Relaxed point defects in Ge2Li4MgSe7 (Cc)

Each is one defect in a periodic cell, named by the atoms that it adds and removes. Nearby atoms may have rearranged, and its site needn't be the most stable one. Unless it was free, the lattice is the bulk crystal's, which may come from another functional.

One interstitial Ge atom (Ge9Li16Mg4Se28, charge +3, atomic moments summing to 0.7 μB), relaxed in r2SCAN+rVV10:
57
Lattice="-8.902 3.5113 -0.0121 0.8182 0 -10.6289 -8.902 -10.5339 -0.0121" pbc="T T T"
Se -13.956 -8.129 -10.357
Se -4.937 -4.656 -10.278
Ge -13.356 -5.943 -9.995
Ge -4.388 -2.323 -9.9
Se -9.945 -2.285 -9.713
Se -9.984 -9.256 -9.564
Mg -0.511 -1.183 -9.179
Se -6.326 -8.22 -9.116
Mg -9.47 -4.876 -9.12
Se -6.297 -1.24 -8.935
Se -11.781 -5.52 -8.299
Se -2.669 -2.351 -8.292
Li -5.493 1.245 -8.18
Li -5.712 -5.876 -8.102
Li -11.021 -7.886 -7.601
Li -11.025 -1.155 -7.443
Se -7.663 2.111 -7.343
Se -7.721 -4.623 -7.247
Li -15.979 -5.993 -6.913
Li -6.959 -2.327 -6.564
Se -3.785 1.129 -6.409
Se -12.853 -2.508 -6.336
Li -3.265 -1.303 -6.073
Se -8.977 -7.987 -6.03
Li -12.375 -4.935 -5.908
Se -9.038 -1.103 -5.858
Ge -8.493 -5.812 -5.374
Ge -8.424 1.117 -5.373
Se -14.333 -6.091 -5.034
Se -5.114 -2.551 -4.83
Ge -13.667 -8.268 -4.639
Ge -4.828 -4.837 -4.574
Se -10.36 -4.821 -4.382
Se -1.339 -1.276 -4.439
Mg -10.098 -9.259 -4.095
Mg -9.863 -2.375 -3.801
Se -6.662 1.046 -3.727
Se -6.765 -5.875 -3.64
Li -15.366 -4.885 -3.137
Li -3.088 -2.407 -3.05
Li -6.098 -1.306 -2.876
Se -12.146 -8.456 -2.847
Se -12.094 -1.491 -2.687
Li -11.282 -6.147 -2.395
Se -8.44 -9.408 -2.021
Se -8.114 -2.404 -1.907
Li -7.489 2.361 -1.643
Li -7.538 -4.785 -1.454
Se -13.433 -4.952 -1.434
Se -4.304 -1.243 -1.109
Se -9.461 0.966 -0.688
Se -9.5 -6.041 -0.594
Ge -12.836 -2.673 -0.605
Li -3.831 1.214 -0.552
Li -2.857 -3.355 -0.29
Ge -9.002 -8.278 -0.07
Ge -8.809 -1.183 -0.062

One interstitial Ge atom (Ge9Li16Mg4Se28, charge +1, atomic moments summing to 0.6 μB), loosely relaxed in r2SCAN+rVV10:
57
Lattice="-8.902 3.5113 -0.0121 0.8182 0 -10.6289 -8.902 -10.5339 -0.0121" pbc="T T T"
Se -13.887 -8.123 -10.377
Se -4.87 -4.461 -10.284
Ge -13.317 -5.934 -9.972
Mg -10.129 -4.804 -10.033
Ge -4.274 -2.232 -9.987
Se -9.914 -9.203 -9.732
Se -9.867 -2.254 -9.596
Mg -0.563 -1.168 -9.207
Se -6.275 -8.161 -9.069
Se -6.224 -1.107 -9.014
Li -5.659 -5.726 -8.339
Se -11.689 -5.734 -8.246
Se -2.76 -1.968 -8.195
Li -5.668 1.354 -8.207
Li -11.13 -0.805 -7.67
Li -10.896 -8.064 -7.594
Se -7.835 -4.793 -7.387
Se -7.74 2.39 -7.33
Ge -10.057 -3.395 -6.99
Li -6.977 -2.416 -6.872
Li -15.875 -5.849 -6.821
Se -12.85 -2.389 -6.532
Se -3.897 1.184 -6.485
Li -12.404 -4.848 -5.971
Se -9.055 -1.128 -6.047
Se -8.959 -8.053 -5.911
Li -3.388 -1.177 -5.873
Ge -8.355 -5.884 -5.353
Ge -8.422 1.228 -5.366
Se -5.34 -2.498 -5.011
Se -14.249 -6.012 -4.932
Ge -4.69 -4.681 -4.66
Ge -13.579 -8.222 -4.634
Se -10.238 -4.694 -4.481
Se -1.412 -1.252 -4.319
Mg -9.859 -9.328 -3.861
Mg -9.828 -2.158 -3.851
Se -6.594 -5.872 -3.703
Se -6.581 1.161 -3.689
Se -11.989 -8.362 -2.894
Li -14.876 -4.789 -2.886
Se -12.042 -1.382 -2.903
Li -6.074 -1.27 -2.94
Li -11.393 -6.021 -2.486
Li -2.503 -2.492 -2.348
Se -8.066 -9.368 -1.993
Se -8.149 -2.329 -1.936
Li -7.494 2.276 -1.56
Li -7.328 -4.643 -1.49
Se -4.308 -1.111 -1.215
Se -13.103 -4.676 -1.076
Se -9.321 -6.052 -0.861
Li -3.806 1.274 -0.673
Li -12.703 -2.183 -0.613
Se -9.488 0.976 -0.626
Ge -8.865 -8.243 -0.115
Ge -8.811 -1.17 -0.012

Se in place of one Li atom (Ge8Li15Mg4Se29, charge +1), relaxed in r2SCAN+rVV10:
56
Lattice="-8.902 3.5113 -0.0121 0.8182 0 -10.6289 -8.902 -10.5339 -0.0121" pbc="T T T"
Ge -8.001 -1.204 -10.64
Se -13.829 -8.072 -10.472
Se -4.912 -4.589 -10.278
Ge -13.173 -5.872 -10.159
Ge -4.295 -2.373 -9.961
Se -9.942 -9.253 -9.664
Se -9.861 -2.293 -9.715
Mg -0.673 -1.247 -9.251
Mg -9.566 -4.813 -9.225
Se -15.147 -4.736 -9.186
Se -6.204 -1.163 -9.017
Li -5.64 1.322 -8.36
Li -5.739 -5.885 -8.315
Se -11.804 -5.55 -8.3
Se -2.756 -2.236 -8.171
Li -11.036 -7.882 -7.714
Li -10.832 -1.055 -7.724
Se -7.766 2.259 -7.39
Se -7.743 -4.705 -7.338
Li -16.055 -5.861 -7.066
Li -7.037 -2.349 -6.862
Se -3.882 1.148 -6.592
Se -12.814 -2.373 -6.432
Se -9.052 -7.969 -6.003
Li -3.397 -1.238 -5.968
Se -9.004 -1.028 -5.948
Ge -8.384 -5.819 -5.404
Ge -8.458 1.199 -5.434
Se -12.364 -4.466 -5.207
Se -14.495 -6.09 -5.079
Se -5.367 -2.452 -5.007
Ge -13.625 -8.272 -4.771
Ge -4.727 -4.61 -4.549
Se -1.399 -1.286 -4.403
Se -10.077 -4.683 -4.094
Mg -9.952 -9.299 -3.994
Mg -9.835 -2.066 -3.782
Se -6.656 1.145 -3.803
Se -6.625 -5.897 -3.725
Se -12.09 -8.373 -2.991
Li -15.073 -4.864 -2.966
Li -6.024 -1.259 -2.896
Se -12.049 -1.272 -2.838
Li -2.421 -2.436 -2.286
Li -11.399 -6.083 -2.217
Se -8.269 -9.355 -2.041
Se -8.083 -2.3 -1.942
Li -7.473 2.349 -1.601
Li -7.435 -4.699 -1.469
Se -13.251 -4.654 -1.36
Se -4.285 -1.179 -1.141
Li -3.789 1.227 -0.675
Se -9.426 -6.036 -0.632
Li -12.699 -2.32 -0.633
Se -9.388 0.985 -0.625
Ge -8.913 -8.256 -0.079

Se in place of one Li atom (Ge8Li15Mg4Se29, charge +3), relaxed in r2SCAN+rVV10:
56
Lattice="-8.902 3.5113 -0.0121 0.8182 0 -10.6289 -8.902 -10.5339 -0.0121" pbc="T T T"
Se -13.851 -8.095 -10.33
Se -4.925 -4.528 -10.252
Ge -13.405 -5.865 -10.11
Ge -4.306 -2.307 -9.978
Se -9.943 -9.247 -9.765
Se -9.872 -2.233 -9.687
Mg -9.486 -4.709 -9.262
Mg -0.642 -1.239 -9.301
Se -6.308 -8.178 -9.064
Se -6.23 -1.135 -9.045
Li -5.877 -5.761 -8.365
Se -11.7 -5.792 -8.27
Se -2.755 -2.122 -8.206
Li -5.765 1.285 -8.245
Li -10.809 -0.92 -7.727
Li -10.9 -8.192 -7.632
Se -7.809 2.383 -7.355
Se -7.839 -4.685 -7.264
Li -16.028 -5.813 -6.956
Li -7.008 -2.332 -6.881
Se -12.931 -2.285 -6.58
Se -3.908 1.057 -6.593
Se -12.232 -4.693 -6.032
Se -8.944 -0.969 -5.976
Se -9.031 -8.05 -5.904
Li -3.332 -1.313 -5.918
Ge -8.447 -5.868 -5.368
Ge -8.475 1.264 -5.427
Se -14.19 -5.978 -5.112
Se -5.329 -2.515 -5.026
Ge -13.502 -8.343 -4.756
Ge -4.792 -4.679 -4.534
Se -1.408 -1.326 -4.305
Se -10.23 -4.723 -4.191
Mg -9.894 -9.371 -3.86
Mg -9.816 -2.072 -3.872
Se -6.642 1.348 -3.801
Se -6.704 -5.881 -3.691
Se -12.042 -8.367 -2.942
Li -14.931 -4.736 -2.887
Se -12.096 -1.526 -2.89
Li -6.077 -1.209 -2.937
Li -2.513 -2.615 -2.277
Li -11.429 -6.067 -2.199
Se -8.116 -9.32 -2.003
Se -8.124 -2.327 -1.986
Li -7.488 2.346 -1.508
Li -7.413 -4.659 -1.441
Se -4.302 -1.193 -1.206
Se -13.185 -4.623 -1.116
Se -9.413 -6.003 -0.652
Se -9.42 0.967 -0.683
Li -3.843 1.198 -0.697
Li -12.716 -2.207 -0.538
Ge -8.913 -8.222 -0.103
Ge -8.823 -1.202 -0.051

Se in place of one Li atom (Ge8Li15Mg4Se29, charge -1), loosely relaxed in r2SCAN+rVV10:
56
Lattice="-8.902 3.5113 -0.0121 0.8182 0 -10.6289 -8.902 -10.5339 -0.0121" pbc="T T T"
Se -13.749 -8.036 -10.425
Se -4.908 -4.567 -10.298
Ge -13.117 -5.815 -10.091
Ge -4.301 -2.345 -10.015
Se -9.861 -9.271 -9.652
Se -9.918 -2.21 -9.695
Mg -9.544 -4.743 -9.21
Mg -0.515 -1.235 -9.189
Se -15.093 -4.669 -9.132
Se -6.249 -1.175 -9.106
Se -2.713 -2.133 -8.268
Li -5.626 1.295 -8.349
Li -5.584 -5.807 -8.187
Se -11.736 -5.531 -8.217
Li -10.933 -0.964 -7.685
Li -10.893 -7.87 -7.585
Se -7.687 -4.718 -7.387
Se -7.681 2.28 -7.292
Li -7.008 -2.361 -6.873
Li -15.626 -5.743 -6.767
Se -3.861 1.159 -6.561
Se -12.736 -2.263 -6.412
Se -8.83 -8.005 -5.994
Li -3.205 -1.186 -5.997
Se -9.016 -1.067 -6.005
Ge -8.442 -5.742 -5.399
Ge -8.361 1.094 -5.374
Se -13.79 -4.658 -5.323
Se -5.224 -2.3 -5.108
Se -10.485 -4.896 -4.683
Ge -4.706 -4.508 -4.672
Ge -4.692 1.979 -4.567
Se -14.893 -6.619 -4.439
Se -1.258 -1.279 -4.36
Mg -10.174 -2.406 -4.09
Mg -9.693 -9.299 -3.967
Se -6.737 -5.454 -3.683
Se -6.634 0.757 -3.682
Li -14.908 -4.339 -3.043
Se -11.911 -8.545 -2.933
Li -6.156 -1.649 -2.922
Se -12.064 -1.205 -2.895
Li -11.382 -6.051 -2.518
Li -2.384 -2.41 -2.29
Se -8.377 -2.382 -2.055
Se -8.041 -9.207 -1.987
Li -7.315 2.401 -1.677
Li -7.55 -4.627 -1.356
Se -13.141 -4.656 -1.314
Se -4.379 -1.178 -1.242
Se -9.518 -6.02 -0.652
Li -12.694 -2.28 -0.702
Se -9.328 1.053 -0.637
Li -3.727 1.194 -0.637
Ge -8.897 -1.198 -0.109
Ge -8.854 -8.192 -0.049

Se in place of one Li atom (Ge8Li15Mg4Se29, charge -3), relaxed in r2SCAN+rVV10:
56
Lattice="-8.902 3.5113 -0.0121 0.8182 0 -10.6289 -8.902 -10.5339 -0.0121" pbc="T T T"
Se -4.989 -4.594 -10.441
Se -13.837 -7.854 -10.233
Ge -4.259 -2.416 -10.121
Ge -13.148 -5.643 -9.798
Se -9.808 -2.312 -9.723
Mg -9.319 -4.86 -9.329
Se -10.298 -9.423 -9.239
Mg -0.653 -1.2 -9.193
Se -6.129 -1.169 -9.111
Se -14.896 -4.48 -8.74
Se -2.722 -2.468 -8.329
Li -5.412 1.264 -8.285
Li -5.482 -5.653 -8.199
Se -11.429 -5.519 -8.137
Li -10.908 -7.843 -7.584
Li -10.802 -1.189 -7.64
Se -7.633 2.154 -7.407
Se -7.643 -4.667 -7.316
Li -15.878 -5.914 -6.927
Li -6.917 -2.343 -6.903
Se -12.685 -2.269 -6.396
Li -3.47 -1.224 -6.357
Se -3.743 1.27 -6.404
Se -8.896 -7.945 -6.032
Li -12.363 -4.75 -5.967
Se -8.889 -1.124 -5.966
Ge -8.461 1.145 -5.466
Ge -8.361 -5.763 -5.349
Se -14.307 -5.923 -5.013
Se -5.272 -2.322 -5.047
Se -1.602 -1.49 -4.737
Ge -13.731 -8.098 -4.646
Ge -4.669 -4.54 -4.631
Mg -10.45 -9.362 -4.524
Se -10.282 -4.788 -4.372
Mg -9.971 -2.277 -3.931
Se -6.536 -5.817 -3.757
Se -6.763 1.195 -3.747
Li -6.102 -1.203 -2.978
Se -12.206 -8.418 -2.883
Se -11.998 -1.19 -2.851
Se -9.213 -9.867 -2.346
Li -2.283 -2.312 -2.343
Li -11.422 -6.067 -2.226
Se -15.956 -5.266 -2.073
Se -8.162 -2.283 -2.036
Li -7.595 -4.759 -1.589
Li -7.235 2.783 -1.641
Se -4.301 -1.122 -1.264
Se -13.237 -4.608 -1.138
Se -9.432 -6.129 -0.707
Li -12.673 -2.263 -0.659
Se -9.254 1.092 -0.624
Li -3.807 1.286 -0.415
Ge -8.715 -8.492 -0.075
Ge -8.827 -1.153 -0.077

Se in place of one Li atom (Ge8Li15Mg4Se29, charge +2, atomic moments summing to 0.6 μB), relaxed in r2SCAN+rVV10:
56
Lattice="-8.902 3.5113 -0.0121 0.8182 0 -10.6289 -8.902 -10.5339 -0.0121" pbc="T T T"
Se -13.866 -8.067 -10.385
Se -4.911 -4.542 -10.276
Ge -13.296 -5.856 -10.079
Ge -4.292 -2.326 -9.976
Se -9.933 -9.256 -9.737
Se -9.88 -2.244 -9.704
Mg -9.584 -4.751 -9.272
Mg -0.625 -1.236 -9.27
Se -6.283 -8.19 -9.093
Se -6.217 -1.147 -9.045
Li -5.872 -5.763 -8.36
Se -11.743 -5.725 -8.256
Li -5.708 1.307 -8.289
Se -2.747 -2.136 -8.198
Li -10.973 -8.079 -7.682
Li -10.812 -0.939 -7.731
Se -7.867 -4.677 -7.304
Se -7.776 2.35 -7.343
Li -15.981 -5.82 -6.955
Li -7 -2.345 -6.885
Se -12.888 -2.212 -6.625
Se -3.899 1.071 -6.581
Se -9.043 -8.047 -5.964
Se -8.954 -0.998 -5.984
Li -3.354 -1.298 -5.927
Se -12.32 -4.485 -5.571
Ge -8.422 -5.88 -5.406
Ge -8.452 1.226 -5.417
Se -14.287 -6.058 -5.025
Se -5.362 -2.457 -5.009
Ge -13.543 -8.341 -4.743
Ge -4.763 -4.632 -4.619
Se -1.397 -1.333 -4.332
Se -10.19 -4.75 -4.164
Mg -9.906 -9.362 -3.914
Mg -9.816 -2.088 -3.861
Se -6.651 -5.897 -3.756
Se -6.642 1.23 -3.778
Se -12.05 -8.413 -2.945
Li -14.968 -4.788 -2.899
Se -12.089 -1.451 -2.928
Li -6.064 -1.242 -2.905
Li -2.488 -2.583 -2.278
Li -11.43 -6.106 -2.176
Se -8.161 -9.316 -2.021
Se -8.119 -2.33 -1.974
Li -7.5 2.358 -1.553
Li -7.398 -4.691 -1.481
Se -13.199 -4.631 -1.188
Se -4.287 -1.189 -1.189
Se -9.412 0.967 -0.659
Li -3.844 1.207 -0.668
Se -9.406 -6.008 -0.644
Li -12.707 -2.238 -0.599
Ge -8.903 -8.229 -0.09
Ge -8.826 -1.211 -0.039

Se in place of one Li atom (Ge8Li15Mg4Se29, charge -2, atomic moments summing to 0.7 μB), loosely relaxed in r2SCAN+rVV10:
56
Lattice="-8.902 3.5113 -0.0121 0.8182 0 -10.6289 -8.902 -10.5339 -0.0121" pbc="T T T"
Se -4.962 -4.567 -10.408
Se -13.743 -7.967 -10.222
Ge -4.262 -2.38 -10.094
Ge -13.177 -5.732 -9.794
Se -9.84 -2.274 -9.738
Se -9.911 -9.259 -9.431
Mg -9.347 -4.797 -9.291
Mg -0.58 -1.176 -9.26
Se -6.167 -1.195 -9.093
Se -14.995 -4.613 -8.773
Se -2.695 -2.292 -8.33
Li -5.512 -5.728 -8.221
Li -5.501 1.23 -8.248
Se -11.488 -5.519 -8.15
Li -10.832 -1.075 -7.665
Li -10.921 -7.884 -7.648
Se -7.661 2.197 -7.371
Se -7.653 -4.714 -7.325
Li -6.948 -2.378 -6.899
Li -15.917 -5.922 -6.821
Se -12.682 -2.275 -6.446
Se -3.774 1.259 -6.41
Li -3.526 -1.243 -6.261
Se -8.953 -7.963 -6.016
Se -8.908 -1.107 -5.989
Li -12.364 -4.734 -5.942
Ge -8.47 1.14 -5.453
Ge -8.372 -5.79 -5.353
Se -5.329 -2.38 -5.029
Se -14.314 -5.898 -4.929
Ge -13.733 -8.083 -4.656
Ge -4.686 -4.586 -4.663
Se -1.591 -1.482 -4.704
Mg -10.427 -9.392 -4.462
Se -10.28 -4.786 -4.393
Mg -9.956 -2.267 -3.945
Se -6.538 -5.873 -3.776
Se -6.744 1.204 -3.76
Li -6.077 -1.196 -2.964
Se -12.205 -8.398 -2.913
Se -12.017 -1.216 -2.886
Li -11.432 -6.043 -2.301
Li -2.321 -2.342 -2.345
Se -9.269 -9.875 -2.221
Se -8.147 -2.279 -2.055
Se -15.849 -5.34 -1.938
Li -7.514 -4.711 -1.613
Li -7.267 2.674 -1.563
Se -4.292 -1.096 -1.232
Se -13.298 -4.631 -1.127
Se -9.437 -6.032 -0.72
Li -12.685 -2.246 -0.685
Se -9.258 1.063 -0.665
Li -3.67 1.288 -0.473
Ge -8.71 -8.332 -0.161
Ge -8.825 -1.172 -0.095

Se in place of one Mg atom (Ge8Li16Mg3Se29, charge +2), loosely relaxed in r2SCAN+rVV10:
56
Lattice="-8.902 3.5113 -0.0121 0.8182 0 -10.6289 -8.902 -10.5339 -0.0121" pbc="T T T"
Se -13.843 -8.037 -10.355
Se -4.914 -4.546 -10.329
Ge -13.288 -5.818 -10.143
Ge -4.258 -2.343 -10.015
Se -9.925 -9.297 -9.653
Se -9.887 -2.246 -9.688
Mg -0.614 -1.284 -9.165
Se -9.505 -4.723 -9.144
Se -6.183 -1.127 -9.074
Se -6.246 -8.177 -9.048
Li -5.685 -5.724 -8.307
Se -11.681 -5.65 -8.241
Se -2.773 -2.179 -8.19
Li -5.649 1.339 -8.228
Li -10.945 -8.084 -7.612
Li -11.061 -0.99 -7.503
Se -7.752 2.312 -7.31
Se -7.715 -4.634 -7.18
Li -7.02 -2.183 -6.87
Li -15.921 -5.882 -6.849
Se -12.891 -2.422 -6.533
Se -3.886 1.097 -6.508
Se -8.983 -8.012 -5.979
Se -9.018 -0.986 -5.978
Li -3.437 -1.302 -5.913
Li -12.207 -4.702 -5.841
Ge -8.457 1.215 -5.371
Ge -8.452 -5.868 -5.242
Se -14.16 -6.016 -5.117
Se -5.411 -2.572 -5.01
Ge -13.613 -8.234 -4.719
Ge -4.717 -4.751 -4.671
Se -1.411 -1.288 -4.357
Se -10.256 -4.766 -4.275
Mg -9.984 -9.306 -3.974
Mg -9.867 -2.227 -3.918
Se -6.615 -5.945 -3.687
Se -6.656 1.168 -3.749
Li -14.979 -4.905 -3.032
Li -6.026 -1.27 -2.953
Se -12.093 -8.408 -2.918
Se -12.051 -1.406 -2.933
Li -11.467 -6.055 -2.377
Li -2.502 -2.549 -2.37
Se -8.23 -9.282 -2.019
Se -8.11 -2.335 -2.017
Li -7.516 2.34 -1.554
Li -7.39 -4.678 -1.532
Se -13.231 -4.627 -1.267
Se -4.267 -1.161 -1.199
Se -9.45 -6.071 -0.655
Li -12.749 -2.267 -0.697
Se -9.505 0.918 -0.616
Li -3.809 1.232 -0.645
Ge -8.723 -1.209 -0.094
Ge -8.888 -8.309 -0.012

Se in place of one Mg atom (Ge8Li16Mg3Se29, charge -2), relaxed in r2SCAN+rVV10:
56
Lattice="-8.902 3.5113 -0.0121 0.8182 0 -10.6289 -8.902 -10.5339 -0.0121" pbc="T T T"
Se -4.887 -4.552 -10.399
Se -13.722 -8.059 -10.157
Ge -4.31 -2.352 -9.993
Ge -13.173 -5.79 -9.846
Se -9.853 -2.312 -9.733
Se -9.93 -9.231 -9.541
Se -6.247 -1.186 -9.057
Mg -0.66 -1.208 -9.121
Se -6.328 -8.273 -8.947
Li -5.918 -5.67 -8.313
Se -11.541 -5.394 -8.286
Se -2.777 -2.23 -8.182
Li -5.627 1.24 -8.161
Li -11.035 -1.144 -7.699
Li -10.86 -7.71 -7.539
Se -8.069 -4.796 -7.353
Se -7.745 2.282 -7.274
Li -7.165 -2.51 -6.934
Li -16.043 -5.858 -6.744
Se -12.955 -2.398 -6.567
Se -3.807 1.288 -6.457
Li -12.284 -4.778 -5.987
Li -3.45 -1.17 -6
Se -9.061 -1.019 -5.964
Se -9.009 -7.996 -5.696
Ge -8.432 -5.72 -5.292
Ge -8.496 1.178 -5.348
Se -5.398 -2.457 -5.121
Se -14.278 -5.934 -4.985
Ge -4.769 -4.673 -4.724
Ge -13.617 -8.127 -4.644
Se -1.458 -1.254 -4.391
Se -10.35 -4.761 -4.27
Mg -9.935 -2.272 -3.882
Se -6.625 1.112 -3.781
Mg -9.965 -9.271 -3.708
Se -6.643 -5.738 -3.62
Se -12.075 -1.258 -2.961
Li -5.909 -1.275 -3.005
Li -15.348 -4.863 -2.925
Se -12.112 -8.221 -2.821
Li -2.382 -2.455 -2.265
Se -8.1 -1.966 -2.085
Li -11.398 -5.694 -1.98
Se -8.24 -9.918 -1.888
Se -9.01 -6.71 -1.43
Li -7.629 -4.364 -1.4
Li -7.169 1.985 -1.379
Se -13.585 -4.636 -1.203
Se -4.27 -1.109 -1.15
Li -12.655 -2.349 -0.717
Li -3.753 1.286 -0.566
Se -9.372 1.116 -0.534
Se -9.775 -4.771 -0.174
Ge -8.791 -8.562 -0.039
Ge -8.932 -1.136 -0.04

Se in place of one Mg atom (Ge8Li16Mg3Se29, charge +1, atomic moments summing to 0.7 μB), loosely relaxed in r2SCAN+rVV10:
56
Lattice="-8.902 3.5113 -0.0121 0.8182 0 -10.6289 -8.902 -10.5339 -0.0121" pbc="T T T"
Se -13.807 -8.06 -10.314
Se -4.965 -4.55 -10.298
Ge -13.264 -5.836 -10.099
Ge -4.307 -2.346 -9.989
Se -9.905 -9.313 -9.655
Se -9.986 -1.981 -9.655
Se -9.767 -4.649 -9.595
Mg -0.612 -1.29 -9.193
Se -15.135 -4.69 -9.047
Se -6.229 -1.149 -9.036
Se -11.582 -5.653 -8.31
Li -5.768 -5.695 -8.246
Se -2.782 -2.144 -8.195
Li -5.655 1.292 -8.219
Li -10.812 -8.074 -7.59
Li -11.059 -0.943 -7.448
Se -7.853 -4.724 -7.261
Se -7.756 2.3 -7.312
Li -7.07 -2.361 -6.872
Li -15.916 -5.887 -6.815
Se -12.904 -2.397 -6.523
Se -3.836 1.141 -6.543
Se -8.945 -8.041 -5.874
Li -12.131 -4.677 -5.897
Li -3.446 -1.272 -5.928
Se -9 -1.01 -5.947
Ge -8.456 1.198 -5.372
Ge -8.422 -5.831 -5.273
Se -14.094 -6.001 -5.117
Se -5.404 -2.543 -5.016
Ge -13.577 -8.231 -4.738
Ge -4.726 -4.727 -4.652
Se -1.421 -1.308 -4.37
Se -10.252 -4.774 -4.256
Mg -9.944 -9.342 -3.905
Mg -9.874 -2.246 -3.886
Se -6.622 1.153 -3.784
Se -6.62 -5.903 -3.653
Li -14.992 -4.875 -3.051
Se -12.091 -8.441 -2.911
Se -12.047 -1.374 -2.917
Li -6.07 -1.305 -2.943
Li -11.475 -6.077 -2.401
Li -2.463 -2.524 -2.311
Se -8.167 -9.412 -1.998
Se -8.167 -2.306 -1.942
Li -7.348 2.292 -1.56
Li -7.448 -4.666 -1.499
Se -13.247 -4.634 -1.25
Se -4.316 -1.177 -1.187
Se -9.428 -6.201 -0.764
Li -12.762 -2.215 -0.68
Se -9.38 1.055 -0.658
Li -3.797 1.207 -0.625
Ge -8.846 -8.369 -0.028
Ge -8.819 -1.127 -0.04

Se in place of one Mg atom (Ge8Li16Mg3Se29, charge -1, atomic moments summing to 0.6 μB), loosely relaxed in r2SCAN+rVV10:
56
Lattice="-8.902 3.5113 -0.0121 0.8182 0 -10.6289 -8.902 -10.5339 -0.0121" pbc="T T T"
Se -9.257 -4.718 -10.557
Ge -8.099 -1.128 -10.622
Se -4.919 -4.551 -10.303
Se -13.716 -8.043 -10.201
Ge -13.172 -5.781 -9.975
Ge -4.329 -2.336 -9.97
Se -9.93 -2.151 -9.658
Se -9.879 -9.251 -9.563
Mg -0.627 -1.24 -9.166
Se -15.158 -4.725 -8.976
Se -6.253 -1.168 -9.012
Se -11.409 -5.416 -8.483
Li -5.896 -5.637 -8.215
Se -2.772 -2.168 -8.187
Li -5.614 1.272 -8.173
Li -10.799 -7.772 -7.578
Li -11.042 -1.034 -7.577
Se -8.068 -4.787 -7.309
Se -7.749 2.279 -7.289
Li -7.151 -2.504 -6.888
Li -16.028 -5.862 -6.782
Se -12.926 -2.382 -6.534
Se -3.772 1.237 -6.492
Li -12.123 -4.733 -6.057
Li -3.463 -1.212 -5.97
Se -9.037 -1.016 -5.923
Se -8.987 -8.003 -5.704
Ge -8.486 1.19 -5.351
Ge -8.42 -5.735 -5.26
Se -14.157 -5.952 -5.131
Se -5.408 -2.495 -5.061
Ge -13.59 -8.156 -4.707
Ge -4.755 -4.698 -4.668
Se -1.459 -1.278 -4.381
Se -10.326 -4.75 -4.242
Mg -10.004 -9.301 -3.767
Mg -9.922 -2.254 -3.849
Se -6.618 1.136 -3.795
Se -6.63 -5.822 -3.605
Li -15.293 -4.938 -3.102
Li -6.026 -1.307 -2.96
Se -12.068 -1.274 -2.913
Se -12.13 -8.252 -2.848
Li -2.415 -2.456 -2.256
Li -11.556 -5.756 -2.162
Se -8.153 -2.19 -1.954
Se -8.246 -9.797 -1.916
Li -7.514 -4.578 -1.41
Li -7.169 2.078 -1.433
Se -9.195 -6.566 -1.287
Se -13.625 -4.575 -1.294
Se -4.318 -1.123 -1.155
Li -12.699 -2.307 -0.679
Se -9.332 1.097 -0.599
Li -3.735 1.258 -0.573
Ge -8.76 -8.502 -0.026

Se in place of one Ge atom (Ge7Li16Mg4Se29, charge +2), loosely relaxed in r2SCAN+rVV10:
56
Lattice="-8.902 3.5113 -0.0121 0.8182 0 -10.6289 -8.902 -10.5339 -0.0121" pbc="T T T"
Se -5.148 -4.48 -10.406
Se -13.705 -7.916 -10.25
Ge -13.33 -5.659 -10.098
Ge -4.378 -2.34 -9.955
Se -9.868 -2.234 -9.88
Se -9.949 -9.254 -9.625
Mg -9.289 -4.616 -9.173
Mg -0.785 -1.284 -9.183
Se -6.337 -8.143 -9.06
Se -6.251 -1.069 -9.049
Li -5.526 -5.835 -8.367
Li -5.766 1.402 -8.252
Se -11.715 -5.221 -8.232
Se -2.854 -2.399 -8.146
Li -10.853 -1.226 -7.82
Li -11.062 -8.081 -7.591
Se -7.555 -4.725 -7.252
Se -7.883 2.331 -7.316
Se -12.383 -3.22 -7.158
Li -15.982 -5.884 -6.886
Li -7.002 -2.277 -6.859
Se -4 1.064 -6.53
Se -9.029 -7.999 -5.978
Li -3.354 -1.277 -5.97
Se -9.027 -1.005 -6.027
Li -12.11 -5.169 -5.641
Ge -8.415 -5.834 -5.372
Ge -8.501 1.201 -5.377
Se -14.274 -6.08 -5.089
Se -4.733 -4.648 -4.754
Se -5.383 -2.436 -4.84
Ge -13.681 -8.286 -4.705
Se -1.445 -1.299 -4.339
Se -10.141 -4.796 -4.191
Mg -9.842 -2.242 -3.984
Mg -9.959 -9.311 -3.938
Se -6.594 -5.895 -3.712
Se -6.708 1.142 -3.73
Li -14.96 -4.936 -3.005
Se -12.091 -1.363 -2.984
Se -12.113 -8.418 -2.943
Li -6.023 -1.144 -2.736
Li -11.495 -6.076 -2.255
Li -2.423 -2.46 -2.255
Se -8.15 -2.164 -2.055
Se -8.212 -9.276 -2.012
Li -7.687 -4.59 -1.588
Li -7.378 2.425 -1.468
Se -13.266 -4.529 -1.261
Se -4.239 -1.14 -1.066
Se -9.562 -6.035 -0.581
Li -12.861 -2.152 -0.611
Se -9.386 1.107 -0.597
Li -3.775 1.289 -0.63
Ge -8.951 -8.23 -0.055
Ge -8.829 -1.099 -0.088
